Relaxed surfaces of Cu2Ga2TeSe3 (C2)

Miller indices refer to the conventional cell with roughly a = 12.7 Å, b = 5.8 Å, c = 5.8 Å, beta = 116.6°. A slab's termination, or an adsorbate's site, needn't be the most stable one. Unless it was free, the lattice is the bulk crystal's, which may come from another functional.

A (11-1) slab (6 Cu, 6 Ga, 9 Se and 3 Te atoms), relaxed in r2SCAN with the first 8 atoms held:
24
Lattice="6.938 0 0 -2.2694 6.5998 0 0 0 24.4977" pbc="T T F"
Cu -0.422 6.555 11.172
Se 4.104 0.823 11.286
Se -0.49 4.131 11.274
Ga 4.153 3.278 11.357
Te 0.615 0.771 13.247
Ga 0.677 3.373 13.298
Se 2.995 4.135 13.326
Cu 2.874 6.545 13.296
Se -0.404 4.151 6.94
Se 4.176 0.792 7.267
Cu 4.651 3.083 7.756
Ga -0.164 6.275 7.853
Cu 0.386 3.464 9.092
Te 2.904 4.099 9.233
Ga 5.323 0.097 9.281
Se 0.663 0.961 9.269
Se 4.129 0.898 15.283
Se -0.532 4.112 15.283
Cu 4.011 3.431 15.449
Ga -0.385 6.557 15.393
Cu 0.978 3.039 16.733
Ga 3.314 6.246 16.723
Se 0.69 0.756 17.331
Te 3.035 3.987 17.76

A (101) slab (12 Cu, 12 Ga, 18 Se and 6 Te atoms), relaxed in r2SCAN:
48
Lattice="5.7077 0 0 0 16.0357 0 0 0 24.5013" pbc="T T F"
Se 4.409 10.109 6.903
Te 4.408 14.121 6.865
Se 4.311 6.067 7.008
Se 4.365 2.167 7.25
Ga 3.398 8.2 7.685
Cu 3.284 12.005 7.701
Cu 3.272 0.13 7.765
Ga 3.288 4.156 7.972
Cu 5.534 6.042 9.1
Cu 5.464 10.25 9.052
Ga 5.671 14.111 9.074
Ga 0.091 1.985 9.219
Te 1.334 8.14 9.223
Se 1.407 12.091 9.163
Se 1.477 0.033 9.278
Se 1.342 4.144 9.323
Ga 2.893 12.155 11.097
Se 4.256 6.148 11.194
Se 4.311 10.133 11.199
Se 4.319 14.131 11.178
Te 4.222 2.1 11.288
Cu 2.792 4.21 11.271
Ga 2.87 8.178 11.348
Cu 2.794 16.007 11.301
Ga 0.016 6.09 13.153
Cu 5.646 10.059 13.23
Te 1.368 12.169 13.213
Cu 5.648 14.298 13.2
Se 1.465 0.137 13.323
Se 1.457 4.136 13.303
Se 1.402 8.12 13.308
Ga 0.04 2.113 13.404
Se 4.196 10.125 15.178
Se 4.331 14.235 15.224
Se 4.26 2.178 15.338
Te 4.188 6.128 15.279
Ga 2.945 12.283 15.282
Ga 2.817 0.157 15.428
Cu 2.61 4.019 15.45
Cu 2.68 8.227 15.401
Ga 0.434 10.113 16.53
Cu 0.418 14.138 16.737
Cu 0.43 2.264 16.8
Ga 0.544 6.068 16.816
Se 1.511 12.101 17.251
Se 1.457 8.201 17.494
Te 1.554 0.147 17.636
Se 1.555 4.16 17.599

A (11-1) slab (6 Cu, 6 Ga, 9 Se and 3 Te atoms), relaxed in r2SCAN with the first 8 atoms held:
24
Lattice="6.938 0 0 -2.2694 6.5998 0 0 0 24.4957" pbc="T T F"
Ga 5.268 0.098 11.223
Cu 0.526 3.269 11.221
Te 2.936 4.095 11.172
Se 0.647 0.859 11.251
Cu -0.422 6.555 13.139
Se -0.49 4.131 13.241
Se 4.104 0.823 13.253
Ga 4.153 3.278 13.324
Se 2.986 4.174 6.878
Te 0.672 0.781 7.037
Ga 1.086 3.232 7.782
Cu 3.171 6.294 7.793
Cu 3.956 3.371 8.909
Se -0.605 4.108 9.244
Se 4.064 0.904 9.252
Ga -0.486 6.566 9.256
Te 0.536 0.729 15.203
Ga 0.693 3.319 15.247
Se 2.98 4.171 15.279
Cu 4.948 0.03 15.434
Cu 4.458 2.994 16.714
Ga 0.077 6.396 16.767
Se -0.383 4.082 17.265
Se 4.244 0.828 17.576

A (20-1) slab (6 Cu, 6 Ga, 9 Se and 3 Te atoms), relaxed in r2SCAN with the first 10 atoms held:
24
Lattice="5.7077 0 0 2.8538 6.3689 0 0 0 28.8076" pbc="T T F"
Se 4.359 5.146 11.495
Cu 5.706 3.262 12.221
Se 4.394 1.309 12.759
Cu 2.852 5.725 13.298
Se 7.213 3.841 14.024
Ga 2.984 1.977 14.635
Te 1.429 0 15.305
Ga 5.838 4.392 15.975
Se 4.359 2.528 16.586
Cu 5.706 0.644 17.313
Se 4.009 3.933 7.343
Cu 5.727 5.191 8.032
Cu 5.302 2.415 8.547
Se 4.44 0.153 8.989
Ga 3.101 4.605 9.452
Te 1.457 2.667 10.196
Ga 2.96 0.643 10.898
Se 7.233 5.046 17.851
Cu 2.981 3.213 18.477
Se 1.627 1.244 18.986
Ga 5.812 5.644 19.752
Ga 5.462 1.613 20.37
Te 4.208 3.807 20.651
Se 7.273 6.261 21.526

A (110) slab (6 Cu, 6 Ga, 9 Se and 3 Te atoms), relaxed in r2SCAN with the first 10 atoms held:
24
Lattice="5.725 0 0 -2.8125 6.3423 0 0 0 28.9449" pbc="T T F"
Cu 1.422 5.106 11.62
Te 2.912 3.131 12.227
Ga 1.412 1.135 12.963
Se 0.083 5.624 13.569
Ga -1.312 3.728 14.27
Se 0.05 1.797 14.875
Cu 1.591 6.218 15.376
Se 2.929 4.343 16.12
Cu 1.422 2.538 16.718
Te 2.912 0.563 17.324
Te 2.94 5.716 7.062
Se 2.945 1.829 8.367
Ga 1.841 3.92 8.447
Ga 1.475 0.041 9.098
Se -0.025 4.388 9.833
Cu 4.36 2.396 10.237
Se 0.023 0.57 11.014
Ga -1.419 4.931 18.07
Se 0.044 3.045 18.644
Ga 4.333 1.181 19.44
Se 2.87 5.51 19.976
Cu 1.815 3.208 20.162
Cu 1.569 0.535 20.827
Se 3.254 1.891 21.445
